Relaxed structures from a DFT study of interstitial H in amorphous In-Si oxide (In:Si = 5:1)

They can include metastable forms and reference structures, such as a clean host or a free molecule. Learned potentials proposed many of the starting structures, and made any amorphous part.

A periodic cell (HIn50O95Si10, charge +1), relaxed in r2SCAN:
156
Lattice="12.7055 0 0 0 12.7055 0 0 0 12.7055" pbc="T T T"
O 1.361 6.687 0.18
O 4.84 0.083 0.347
O 3.343 4.177 0.268
In 4.454 9.162 0.267
O 6.775 2.484 0.394
In 8.677 3.27 0.368
O 7.845 7.72 0.382
O 12.597 9.281 0.543
O 4.673 6.991 0.552
In 5.401 4.018 0.663
O 0.349 3.635 0.789
O 10.524 5.598 0.819
Si 11.833 0.128 0.891
In 11.98 7.167 0.883
O 3.016 10.361 1.418
O 0.3 11.81 1.37
In 2.965 12.572 1.426
In 1.874 4.926 1.483
O 7.087 5.017 1.617
O 7.968 0.178 1.701
O 10.15 10.391 1.826
In 6.54 7.016 1.911
In 6.141 1.185 1.961
O 9.66 3.194 2.177
O 5.25 8.801 2.247
O 11.232 0.787 2.261
In 11.402 4.361 2.426
O 0.262 5.91 2.364
O 1.885 1.259 2.646
O 5.173 3.072 2.566
In 12.182 10.239 2.564
O 11.341 8.199 2.75
O 4.429 0.376 2.942
In 9.232 1.306 2.952
In 3.243 9.191 3.168
O 2.784 4.401 3.313
In 9.417 9.151 3.304
In 3.425 2.408 3.502
O 7.728 7.939 3.518
O 1.188 9.311 3.492
In 6.912 4.196 3.604
In 0.108 1.112 3.769
O 7.417 2.175 3.79
O 5.65 5.971 3.934
O 12.359 3.135 3.952
In 0.018 7.211 4.01
In 6.248 9.406 4.004
O 7.799 10.69 4.078
O 11.147 5.718 4.237
O 12.36 11.733 4.252
O 4.441 10.332 4.455
O 9.225 0.067 4.62
O 8.517 5.431 4.598
In 3.489 5.792 4.661
O 3.44 7.838 4.743
In 4.367 12.357 4.96
O 10.269 9.867 5.054
Si 7.912 11.93 5.089
O 1.303 6.015 5.224
O 6.486 12.702 5.162
Si 9.969 5.511 5.331
O 4.266 1.821 5.376
In 7.033 6.697 5.417
In 1.012 10.398 5.367
O 2.375 12.045 5.376
O 12.608 8.496 5.67
In 6.442 2.014 5.834
In 0.111 4.211 5.811
In 10.817 11.823 5.789
O 6.598 4.065 5.87
O 6.139 8.528 5.918
O 10.454 4.142 6.061
O 11.317 1.096 6.23
O 1.454 2.563 6.18
O 9.915 6.77 6.397
In 4.195 9.13 6.356
O 3.716 4.911 6.565
O 8.292 11.616 6.677
In 10.809 8.769 6.756
In 1.009 7.282 7.038
O 2.242 9.471 6.983
O 8.265 1.535 7.111
O 4.549 11.304 7.06
O 0.437 11.783 7.066
In 3.315 2.669 7.159
In 10.129 2.548 7.291
In 0.346 1.228 7.488
O 7.241 6.513 7.509
In 2.56 11.7 7.516
O 0.084 5.483 7.55
O 10.719 10.763 7.62
O 5.333 2.462 7.827
Si 8.162 0.077 7.857
In 6.485 4.366 7.94
O 12.043 2.921 8.123
Si 3.556 5.497 8.095
O 2.755 6.914 8.171
O 12.607 8.682 8.276
O 2.402 0.976 8.414
O 6.636 12.672 8.389
O 8.619 4.49 8.511
In 9.18 6.5 8.508
O 9.842 8.461 8.615
O 4.583 8.989 8.562
O 5.045 5.738 8.732
O 2.921 4.159 8.812
In 5.587 10.895 8.833
In 12.463 10.868 8.84
In 6.218 7.626 8.958
O 9.185 12.479 9.066
In 9.329 10.384 9.337
O 9.694 2.463 9.415
In 12.288 4.56 9.377
In 2.622 8.882 9.442
O 7.197 9.666 9.352
O 1.853 10.932 9.45
O 12.492 0.293 9.62
In 5.851 1.394 9.691
O 7.067 3.077 9.801
O 10.845 6.023 9.8
Si 8.602 3.564 9.878
In 11.61 7.978 9.983
O 8.046 7.14 10.293
O 4.623 12.176 10.324
In 1.844 0.35 10.397
O 11.301 10.115 10.416
O 1.044 7.747 10.454
In 10.929 1.287 10.619
O 1.132 5.102 10.771
O 4.675 2.66 10.878
H 5.354 3.369 10.867
In 2.977 3.896 10.913
O 11.915 3.17 11.04
O 3.302 6.355 11.027
O 5.477 7.832 10.985
O 6.837 0.095 11.302
O 8.868 4.36 11.287
Si 1.677 6.536 11.316
O 1.68 2.31 11.368
In 7.362 8.933 11.455
O 2.984 9.229 11.52
O 5.6 5.136 11.575
O 8.784 10.502 11.555
Si 4.816 6.516 11.699
Si 5.47 12.047 11.764
O 9.434 1.603 12.018
In 9.194 6.375 12
O 10.707 7.875 11.953
O 5.834 10.469 12.108
Si 0.291 2.727 12.168
O 2.172 12.197 12.195
In 10.64 9.958 12.489
In 1.506 10.277 12.53
In 8.569 12.484 12.46
O 12.438 1.248 12.592
O 10.787 12.107 12.57

A periodic cell (HIn50O95Si10, charge +1), relaxed in HSE06:
156
Lattice="12.7055 0 0 0 12.7055 0 0 0 12.7055" pbc="T T T"
O 1.342 6.656 0.174
O 4.888 0.083 0.333
In 8.765 3.156 0.294
O 3.361 4.207 0.278
In 4.467 9.202 0.274
O 6.815 2.554 0.398
O 7.848 7.743 0.378
O 4.691 7.059 0.525
O 12.612 9.28 0.548
In 5.435 4.073 0.671
O 0.376 3.599 0.843
O 10.536 5.611 0.83
Si 11.827 0.105 0.875
In 11.99 7.164 0.892
O 3.036 10.375 1.432
O 0.299 11.811 1.395
In 3.035 12.579 1.402
In 1.882 4.921 1.495
O 8.012 0.249 1.633
O 7.016 5.1 1.692
O 10.161 10.329 1.824
In 6.179 1.222 1.931
In 6.544 7.082 1.907
O 9.696 3.176 2.12
O 11.226 0.776 2.241
O 5.255 8.818 2.261
In 11.415 4.347 2.406
O 0.264 5.899 2.372
O 5.188 3.083 2.54
O 1.947 1.247 2.624
In 12.18 10.229 2.559
O 11.35 8.179 2.763
O 4.478 0.395 2.921
In 9.236 1.323 2.951
In 3.236 9.209 3.179
O 2.799 4.41 3.325
In 9.423 9.15 3.319
In 3.463 2.422 3.47
O 7.725 7.964 3.534
O 1.185 9.34 3.498
In 6.897 4.224 3.632
In 0.145 1.062 3.651
O 7.425 2.206 3.769
O 12.38 3.076 3.914
O 5.641 5.97 4.031
In 0.009 7.205 4.014
In 6.244 9.441 4.01
O 7.79 10.72 4.044
O 11.186 5.645 4.288
O 12.349 11.744 4.259
O 4.434 10.355 4.444
O 9.223 0.079 4.608
O 8.534 5.441 4.654
In 3.511 5.804 4.675
O 3.438 7.846 4.726
In 4.346 12.375 4.938
O 6.474 0.012 5.142
O 10.265 9.863 5.06
Si 7.903 11.949 5.065
O 1.302 6.019 5.208
O 4.23 1.834 5.364
Si 9.989 5.479 5.38
In 7.05 6.748 5.419
In 1.008 10.404 5.372
O 2.371 12.054 5.372
In 0.142 4.219 5.685
O 12.615 8.467 5.676
In 6.419 2.006 5.829
In 10.807 11.829 5.793
O 6.597 4.034 5.88
O 6.118 8.563 5.905
O 10.466 4.106 6.113
O 11.259 1.074 6.344
O 1.384 2.594 6.299
In 4.176 9.154 6.341
O 9.971 6.744 6.431
O 3.668 4.899 6.571
O 8.268 11.609 6.644
In 10.819 8.765 6.754
O 2.239 9.508 6.95
O 8.233 1.517 7.083
In 0.961 7.209 7.051
O 4.538 11.315 7.059
O 0.439 11.784 7.073
In 3.284 2.666 7.175
In 10.085 2.529 7.329
In 0.31 1.217 7.527
O 0.13 5.337 7.516
O 7.247 6.568 7.498
In 2.553 11.701 7.51
O 10.741 10.745 7.605
Si 8.142 0.063 7.829
O 5.301 2.45 7.812
In 6.438 4.38 7.918
Si 3.533 5.498 8.095
O 2.713 6.902 8.17
O 12.598 8.628 8.264
O 2.382 0.958 8.433
O 6.627 12.671 8.386
O 11.9 2.718 8.46
O 8.542 4.543 8.531
In 9.172 6.52 8.523
O 9.838 8.47 8.602
O 4.559 8.996 8.55
O 5.036 5.774 8.677
O 2.956 4.156 8.843
In 12.473 10.841 8.832
In 5.583 10.892 8.812
In 6.208 7.653 8.93
O 9.177 12.448 9.012
O 7.185 9.663 9.334
In 9.341 10.38 9.323
O 9.5 2.445 9.409
In 12.305 4.547 9.379
O 1.852 10.908 9.44
In 2.63 8.884 9.469
O 12.503 0.237 9.652
In 5.835 1.398 9.666
O 10.881 6.023 9.732
O 6.958 3.151 9.806
Si 8.497 3.612 9.879
In 11.608 7.968 9.982
O 8.084 7.15 10.321
O 4.676 12.162 10.322
In 1.815 0.34 10.41
In 10.989 1.45 10.445
O 11.31 10.084 10.398
O 1.047 7.755 10.465
O 1.153 5.108 10.744
O 4.647 2.617 10.891
H 5.338 3.308 10.89
In 2.978 3.885 10.94
O 5.495 7.833 10.943
O 3.3 6.389 11.029
O 11.893 3.245 11.142
O 6.88 0.109 11.301
O 8.836 4.366 11.293
Si 1.678 6.537 11.313
O 1.65 2.318 11.367
In 7.373 8.927 11.432
O 2.986 9.247 11.543
O 8.806 10.479 11.527
O 5.575 5.159 11.579
Si 4.813 6.548 11.686
Si 5.524 12.049 11.753
O 9.547 1.55 11.952
In 9.183 6.38 12.044
O 10.727 7.851 11.956
O 5.866 10.469 12.112
Si 0.283 2.713 12.21
O 2.186 12.196 12.2
In 8.634 12.472 12.408
In 10.65 9.926 12.479
O 12.447 1.227 12.596
In 1.518 10.287 12.562
O 10.792 12.038 12.609

A periodic cell (HIn50O95Si10, charge +1), relaxed in r2SCAN:
156
Lattice="12.7055 0 0 0 12.7055 0 0 0 12.7055" pbc="T T T"
O 1.404 6.718 0.083
O 3.314 4.088 0.197
In 8.507 3.144 0.284
In 4.349 8.931 0.337
O 4.698 12.509 0.343
O 4.837 6.815 0.362
O 7.933 7.58 0.358
In 5.352 3.995 0.527
O 12.646 9.365 0.531
O 0.281 3.682 0.749
O 10.627 5.624 0.825
Si 11.799 0.189 0.947
In 12.06 7.21 0.881
O 7.208 4.798 1.231
In 1.846 4.935 1.345
O 2.93 10.28 1.373
O 0.301 11.924 1.454
In 2.697 12.483 1.461
In 5.944 0.987 1.634
O 7.889 0.29 1.732
In 6.632 6.914 1.84
O 10.111 10.464 1.808
O 9.458 3.217 2.155
O 11.131 0.819 2.308
O 5.096 8.624 2.308
O 5.301 2.873 2.353
In 11.373 4.361 2.38
O 0.357 5.986 2.357
In 12.179 10.305 2.56
O 1.817 1.295 2.671
O 11.35 8.28 2.705
O 4.311 0.272 2.84
In 9.167 1.308 3.082
O 2.857 4.357 3.113
In 3.195 9.225 3.195
In 3.486 2.378 3.347
In 7.29 4.168 3.288
O 7.751 8.004 3.343
In 9.398 9.209 3.293
O 1.163 9.4 3.517
O 5.929 5.801 3.551
In 0.065 1.185 3.859
O 12.277 3.19 3.94
In 12.644 7.23 4.003
O 7.593 2.328 4.062
O 11.08 5.769 4.105
In 6.205 9.209 4.056
O 12.341 11.794 4.258
O 7.651 10.601 4.362
O 8.544 5.47 4.539
In 3.072 5.672 4.615
O 3.248 7.688 4.632
O 4.43 10.215 4.638
O 9.099 12.703 4.746
In 4.344 12.352 4.854
O 10.311 9.908 5.016
O 6.39 0.098 5.13
O 4.214 1.852 5.239
Si 9.983 5.565 5.272
O 1.075 5.922 5.267
Si 7.75 11.928 5.257
In 0.969 10.44 5.376
O 2.407 12.022 5.392
In 6.835 6.298 5.46
O 12.622 8.501 5.67
In 6.356 2.179 5.793
O 5.931 8.137 5.85
In 10.8 11.872 5.788
In 12.688 4.124 5.961
O 10.434 4.178 6.001
O 6.566 4.266 5.981
O 11.303 1.161 6.159
O 1.386 2.514 6.179
In 4.021 8.725 6.327
O 3.632 4.893 6.441
O 10.029 6.785 6.372
In 10.79 8.828 6.742
O 7.94 11.689 6.897
O 2.289 9.598 6.986
O 0.383 11.789 7.032
In 3.278 2.641 7.102
In 0.876 7.264 7.092
O 8.179 1.585 7.18
In 10.049 2.568 7.237
O 4.624 11.955 7.291
O 7.357 6.559 7.516
In 2.497 11.731 7.52
H 4.931 0.141 7.561
In 0.266 1.238 7.594
O 10.645 10.82 7.609
O 5.288 2.497 7.657
O 0.068 5.498 7.67
O 2.828 7.014 7.905
Si 8.01 0.206 8.05
O 11.991 3.038 7.982
Si 3.553 5.526 7.955
In 6.434 4.291 8.056
O 12.575 8.763 8.243
O 2.349 0.986 8.384
O 4.625 9.138 8.417
O 8.66 4.482 8.477
O 5.043 5.83 8.533
In 9.23 6.498 8.487
O 9.854 8.48 8.605
O 2.948 4.228 8.746
O 6.567 0.204 8.812
In 6.26 7.709 8.784
In 5.682 10.964 8.904
In 12.437 10.973 8.872
O 9.121 12.503 9.156
In 9.323 10.408 9.335
O 9.714 2.444 9.382
In 12.257 4.532 9.442
In 2.659 8.947 9.389
O 7.226 9.658 9.358
O 12.289 0.33 9.472
O 1.855 10.936 9.459
O 7.1 3.108 9.775
Si 8.658 3.569 9.837
O 10.841 6.034 9.865
In 11.616 8.008 9.953
O 8.162 7.096 10.307
O 1.062 7.717 10.32
O 11.301 10.136 10.416
In 2.567 0.529 10.48
O 4.531 11.696 10.506
In 10.845 1.207 10.632
In 6.115 1.518 10.565
O 4.134 1.941 10.607
O 1.172 5.052 10.746
In 3.12 3.784 10.816
O 5.558 7.692 10.782
O 3.292 6.438 10.874
O 11.825 3.151 11.021
Si 1.689 6.513 11.21
O 1.611 2.353 11.342
O 8.923 4.29 11.277
O 5.319 4.895 11.267
In 7.404 8.777 11.449
Si 4.826 6.413 11.467
O 3.025 9.169 11.474
O 6.799 12.444 11.532
O 8.801 10.399 11.593
O 9.235 1.472 11.941
In 9.343 6.302 11.944
Si 5.414 11.657 11.88
O 10.806 7.874 11.956
Si 0.242 2.745 12.13
O 2.028 12.247 12.177
O 5.874 10.148 12.32
In 1.524 10.275 12.344
In 10.682 9.935 12.487
O 12.329 1.321 12.64
O 6.524 2.316 12.627
O 10.807 12.108 12.602
In 8.627 12.299 12.608

A periodic cell (HIn50O95Si10, charge +1), relaxed in HSE06:
156
Lattice="12.7055 0 0 0 12.7055 0 0 0 12.7055" pbc="T T T"
O 1.408 6.71 0.049
O 3.331 4.162 0.162
In 8.486 3.113 0.268
O 4.889 6.837 0.305
O 4.703 12.457 0.344
O 7.922 7.598 0.384
In 4.346 8.91 0.351
In 5.358 3.975 0.506
O 12.668 9.392 0.525
O 0.286 3.681 0.753
Si 11.768 0.196 0.942
O 10.652 5.642 0.871
In 12.096 7.225 0.892
O 7.215 4.774 1.182
In 1.851 4.944 1.32
O 2.93 10.252 1.362
O 0.275 11.965 1.484
In 2.704 12.451 1.464
In 5.919 0.951 1.623
O 7.88 0.301 1.707
In 6.632 6.925 1.849
O 10.143 10.437 1.815
O 5.193 2.795 2.246
O 9.419 3.24 2.164
O 11.079 0.837 2.289
O 5.069 8.584 2.325
In 11.402 4.365 2.391
O 0.389 6.01 2.36
In 12.195 10.32 2.554
O 1.826 1.272 2.657
O 11.386 8.287 2.711
O 4.303 0.206 2.838
In 9.12 1.3 3.079
O 2.844 4.365 3.092
In 7.53 4.238 3.23
In 3.182 9.228 3.198
In 3.464 2.377 3.315
O 7.762 8.059 3.306
In 9.42 9.208 3.296
O 6.087 5.758 3.538
O 1.177 9.52 3.531
In 0.05 1.163 3.772
O 12.262 3.154 3.934
O 7.556 2.377 4.02
In 12.604 7.215 4.025
O 11.061 5.746 4.093
In 6.194 9.179 4.074
O 12.316 11.827 4.277
O 7.595 10.6 4.429
In 2.951 5.662 4.609
O 3.115 7.673 4.599
O 4.416 10.197 4.636
O 9.06 0.001 4.741
O 8.576 5.475 4.655
In 4.334 12.342 4.849
O 10.303 9.898 5.028
O 6.367 0.129 5.139
O 4.193 1.87 5.193
Si 10.038 5.567 5.329
O 0.988 5.883 5.268
Si 7.713 11.944 5.281
In 0.968 10.471 5.397
O 2.425 12.025 5.44
In 6.813 6.232 5.534
In 6.315 2.217 5.729
O 12.649 8.498 5.671
O 5.772 8.015 5.751
In 10.763 11.867 5.779
In 12.701 4.076 6.002
O 10.474 4.171 6.049
O 6.574 4.254 6.125
O 11.261 1.125 6.218
O 1.37 2.476 6.201
In 3.94 8.688 6.297
O 3.587 4.849 6.387
O 10.184 6.766 6.423
In 10.808 8.839 6.758
O 7.922 11.728 6.915
O 2.28 9.617 7.013
In 3.249 2.612 7.079
In 0.844 7.234 7.112
O 0.399 11.782 7.059
O 8.164 1.619 7.203
In 10.058 2.534 7.234
O 4.623 11.988 7.325
O 7.509 6.926 7.408
H 4.917 0.181 7.574
In 0.249 1.208 7.604
O 5.236 2.382 7.619
O 10.649 10.831 7.605
In 2.506 11.731 7.551
O 0.247 5.406 7.701
O 2.854 7.001 7.823
Si 3.583 5.519 7.884
O 11.994 3.009 7.999
Si 8.002 0.241 8.066
In 6.314 4.118 8.161
O 12.565 8.74 8.238
O 2.324 0.974 8.42
O 5.111 5.841 8.37
O 4.61 9.163 8.39
In 9.218 6.558 8.529
O 8.419 4.633 8.591
O 9.882 8.523 8.624
O 3.068 4.225 8.737
In 6.235 7.767 8.695
O 6.582 0.205 8.858
In 5.687 10.979 8.895
In 12.428 10.976 8.88
O 9.14 12.544 9.148
In 9.326 10.43 9.337
O 9.714 2.61 9.358
In 12.275 4.521 9.438
In 2.667 8.966 9.385
O 7.226 9.688 9.361
O 12.238 0.333 9.468
O 1.835 10.924 9.479
O 7.093 3.027 9.835
O 10.893 6.038 9.777
Si 8.597 3.647 9.87
In 11.615 8.01 9.959
O 1.09 7.709 10.286
O 8.292 7.142 10.396
O 11.315 10.131 10.42
In 2.562 0.542 10.508
O 4.552 11.678 10.512
In 10.807 1.278 10.564
In 6.098 1.455 10.623
O 4.133 1.932 10.632
O 1.221 5.045 10.717
O 5.628 7.637 10.696
In 3.121 3.781 10.809
O 3.323 6.467 10.842
O 11.842 3.159 11.022
O 5.321 4.881 11.229
Si 1.721 6.512 11.179
O 8.896 4.32 11.32
O 1.615 2.351 11.37
Si 4.859 6.408 11.422
In 7.421 8.765 11.435
O 3.046 9.162 11.468
O 8.819 10.392 11.596
O 6.805 12.399 11.565
O 9.243 1.468 11.917
Si 5.421 11.606 11.887
In 9.34 6.323 12.039
O 10.853 7.859 11.976
Si 0.239 2.737 12.139
O 2.032 12.235 12.188
O 5.87 10.096 12.314
In 1.55 10.261 12.322
In 10.698 9.928 12.484
O 12.302 1.329 12.644
O 6.526 2.287 12.627
O 10.79 12.093 12.62
In 8.643 12.295 12.597

A periodic cell (HIn50O95Si10, charge +1), relaxed in r2SCAN:
156
Lattice="12.7055 0 0 0 12.7055 0 0 0 12.7055" pbc="T T T"
O 1.384 6.667 0.12
O 3.308 4.042 0.242
In 8.496 3.145 0.296
In 4.366 8.924 0.299
O 4.703 12.514 0.342
O 4.806 6.765 0.407
O 7.925 7.61 0.367
O 12.646 9.363 0.524
In 5.344 4.005 0.559
O 0.286 3.672 0.752
O 10.611 5.627 0.831
In 12.052 7.198 0.881
Si 11.806 0.208 0.966
O 7.192 4.817 1.276
In 1.844 4.903 1.401
O 2.936 10.28 1.36
O 0.311 11.936 1.46
In 2.699 12.49 1.489
In 5.928 1.002 1.637
O 7.902 0.38 1.736
In 6.617 6.93 1.837
O 10.116 10.451 1.819
O 9.475 3.221 2.144
O 5.156 8.63 2.24
O 11.153 0.845 2.331
O 5.355 2.914 2.439
In 11.365 4.362 2.396
O 0.323 5.952 2.378
In 12.198 10.29 2.54
O 1.816 1.317 2.707
O 11.341 8.269 2.699
O 4.308 0.339 2.869
In 9.178 1.367 3.117
O 2.898 4.388 3.176
In 3.193 9.189 3.151
In 7.157 4.184 3.337
In 9.417 9.201 3.31
In 3.492 2.387 3.414
O 7.766 7.964 3.436
O 1.159 9.335 3.502
O 5.901 5.89 3.594
In 0.062 1.179 3.896
In 6.226 9.33 3.94
O 12.299 3.207 3.973
In 12.613 7.218 4.01
O 11.021 5.777 4.123
O 7.684 2.443 4.226
O 7.706 10.68 4.227
O 12.337 11.748 4.25
O 4.443 10.313 4.411
In 3.139 5.793 4.616
O 9.146 0.041 4.75
O 8.488 5.373 4.672
O 3.428 7.787 4.686
In 4.357 12.365 4.93
O 6.431 0.117 5.087
O 10.237 9.902 5.07
Si 7.793 11.947 5.211
O 4.27 1.868 5.311
Si 9.966 5.538 5.321
O 1.134 5.978 5.253
In 6.951 6.597 5.371
In 0.979 10.413 5.357
O 2.381 12.03 5.366
O 12.561 8.505 5.655
O 6.072 8.416 5.842
In 10.82 11.848 5.794
In 6.414 2.122 5.876
O 6.292 4.432 5.897
In 0.051 4.14 5.973
H 5.314 4.522 5.968
O 11.388 1.141 6.111
O 10.47 4.178 6.055
O 1.464 2.526 6.209
In 4.181 9.127 6.312
O 9.962 6.79 6.39
O 3.71 4.979 6.458
In 10.782 8.829 6.775
O 7.974 11.699 6.849
O 2.23 9.457 6.914
O 4.567 11.34 7.019
O 0.419 11.765 7.046
In 0.932 7.329 7.061
O 8.215 1.599 7.179
In 10.133 2.515 7.219
In 3.336 2.586 7.188
O 7.289 6.55 7.502
In 2.544 11.649 7.512
In 0.34 1.207 7.584
O 0.06 5.543 7.629
O 10.654 10.836 7.632
O 5.389 2.669 7.661
Si 7.997 0.201 8.021
O 12.067 3.017 7.967
Si 3.543 5.532 8.012
In 6.476 4.417 8.141
O 2.727 6.938 8.093
O 12.55 8.749 8.254
O 2.43 0.916 8.378
O 8.62 4.515 8.499
In 9.205 6.526 8.49
O 4.598 9.04 8.488
O 5.02 5.848 8.629
O 9.821 8.5 8.625
O 6.53 0.22 8.727
O 2.976 4.174 8.739
In 6.243 7.729 8.838
In 5.621 10.998 8.784
In 12.456 10.955 8.881
O 9.094 12.527 9.147
In 9.305 10.435 9.344
O 9.773 2.499 9.355
In 12.27 4.55 9.405
In 2.662 8.852 9.405
O 7.187 9.705 9.366
O 1.869 10.857 9.446
O 12.303 0.328 9.458
O 7.137 3.098 9.805
Si 8.684 3.575 9.85
O 10.825 6.032 9.847
In 11.601 8.009 9.965
O 8.116 7.102 10.302
O 1.02 7.716 10.398
O 11.289 10.146 10.424
In 2.623 0.508 10.491
In 6.123 1.51 10.525
O 4.54 11.734 10.48
In 10.874 1.231 10.623
O 4.151 1.957 10.577
O 1.179 5.037 10.733
In 3.122 3.781 10.841
O 3.274 6.425 10.924
O 5.547 7.692 10.863
O 11.856 3.162 11.004
Si 1.666 6.494 11.242
O 8.936 4.301 11.291
O 5.302 4.879 11.286
O 1.63 2.334 11.351
In 7.399 8.816 11.45
Si 4.81 6.397 11.507
O 3.02 9.151 11.481
O 6.805 12.47 11.523
O 8.798 10.429 11.605
O 9.233 1.498 11.899
Si 5.418 11.677 11.859
In 9.323 6.314 11.958
O 10.782 7.879 11.962
Si 0.258 2.746 12.125
O 2.041 12.248 12.188
O 5.875 10.174 12.308
In 1.531 10.275 12.335
In 10.678 9.947 12.492
O 12.32 1.325 12.628
O 6.506 2.33 12.648
O 10.795 12.122 12.641
In 8.63 12.34 12.612

A periodic cell (HIn50O95Si10, charge +1), relaxed in HSE06:
156
Lattice="12.7055 0 0 0 12.7055 0 0 0 12.7055" pbc="T T T"
O 1.374 6.654 0.126
O 3.319 4.092 0.238
In 8.489 3.131 0.279
In 4.384 8.946 0.323
O 4.726 12.496 0.338
O 4.847 6.818 0.377
O 7.928 7.626 0.374
In 5.353 4 0.54
O 12.66 9.386 0.515
O 0.29 3.649 0.765
Si 11.784 0.203 0.942
O 10.623 5.629 0.856
In 12.065 7.198 0.896
O 7.199 4.811 1.234
In 1.837 4.89 1.406
O 2.948 10.282 1.374
O 0.294 11.967 1.473
In 2.74 12.482 1.482
In 5.932 1 1.62
O 7.901 0.38 1.706
In 6.636 6.949 1.835
O 10.154 10.429 1.817
O 9.429 3.231 2.152
O 11.121 0.862 2.289
O 5.157 8.634 2.257
O 5.344 2.896 2.389
In 11.359 4.358 2.411
O 0.323 5.943 2.389
In 12.217 10.296 2.528
O 1.861 1.311 2.679
O 11.368 8.269 2.701
O 4.331 0.324 2.864
In 9.147 1.361 3.101
O 2.893 4.383 3.179
In 3.193 9.193 3.167
In 7.257 4.201 3.283
In 9.435 9.215 3.309
In 3.524 2.389 3.397
O 7.789 7.999 3.422
O 1.173 9.41 3.509
O 6.004 5.876 3.557
In 0.073 1.158 3.773
O 12.282 3.16 3.968
In 12.566 7.192 4.027
In 6.235 9.319 3.953
O 10.994 5.753 4.121
O 7.645 2.45 4.201
O 7.682 10.696 4.238
O 12.325 11.792 4.255
O 4.449 10.301 4.422
In 3.049 5.776 4.633
O 9.128 0.051 4.733
O 8.494 5.353 4.726
O 3.401 7.755 4.654
In 4.352 12.359 4.929
O 6.415 0.135 5.099
O 10.244 9.908 5.067
Si 7.775 11.967 5.208
O 4.255 1.874 5.301
O 1.072 5.953 5.256
Si 9.977 5.524 5.353
In 6.938 6.565 5.385
In 0.974 10.439 5.359
O 2.395 12.029 5.385
O 12.563 8.495 5.648
O 6.025 8.368 5.819
In 10.8 11.858 5.793
In 6.393 2.145 5.856
O 6.259 4.468 5.942
In 0.046 4.104 6.015
H 5.283 4.55 6.004
O 10.491 4.164 6.077
O 11.326 1.112 6.227
O 1.452 2.522 6.274
In 4.156 9.119 6.296
O 10.002 6.773 6.411
O 3.675 4.977 6.45
In 10.787 8.831 6.771
O 7.967 11.715 6.838
O 2.219 9.457 6.873
O 4.557 11.331 7.03
In 0.914 7.325 7.069
O 0.431 11.76 7.06
O 8.192 1.613 7.182
In 3.326 2.569 7.202
In 10.12 2.51 7.252
O 7.309 6.598 7.512
In 2.54 11.632 7.523
In 0.318 1.193 7.607
O 5.375 2.668 7.641
O 0.126 5.511 7.641
O 10.662 10.828 7.62
Si 7.982 0.209 8.012
O 12.054 3.009 8.009
Si 3.531 5.53 8.002
O 2.717 6.936 8.086
In 6.454 4.407 8.157
O 12.533 8.726 8.249
O 2.426 0.892 8.407
O 8.578 4.544 8.527
In 9.201 6.542 8.515
O 4.573 9.044 8.475
O 5.018 5.854 8.586
O 9.815 8.511 8.607
O 6.522 0.219 8.729
O 3 4.172 8.751
In 6.215 7.756 8.786
In 5.617 11 8.777
In 12.45 10.943 8.876
O 9.076 12.515 9.128
O 7.176 9.703 9.346
In 9.305 10.434 9.326
O 9.743 2.519 9.369
In 12.293 4.56 9.408
In 2.674 8.835 9.436
O 1.855 10.805 9.433
O 12.279 0.312 9.466
O 7.119 3.107 9.824
O 10.858 6.039 9.807
Si 8.661 3.598 9.865
In 11.597 8.007 9.966
O 8.202 7.12 10.355
O 1.021 7.717 10.41
O 11.278 10.129 10.41
In 2.637 0.525 10.511
In 6.119 1.503 10.518
O 4.551 11.733 10.475
In 10.883 1.268 10.608
O 4.157 1.963 10.599
O 1.208 5.041 10.735
O 5.592 7.665 10.806
In 3.127 3.787 10.851
O 3.28 6.474 10.928
O 11.879 3.172 11.004
O 8.934 4.312 11.304
O 5.277 4.889 11.28
Si 1.674 6.5 11.251
O 1.643 2.336 11.374
In 7.413 8.803 11.431
Si 4.82 6.417 11.49
O 3.039 9.157 11.503
O 6.809 12.473 11.514
O 8.802 10.421 11.601
Si 5.431 11.668 11.847
O 9.26 1.496 11.906
In 9.329 6.325 12.005
O 10.815 7.867 11.98
Si 0.264 2.739 12.13
O 2.065 12.239 12.192
O 5.884 10.164 12.286
In 1.556 10.272 12.345
In 10.684 9.938 12.481
O 12.307 1.317 12.604
O 6.512 2.325 12.633
O 10.785 12.104 12.633
In 8.634 12.341 12.582
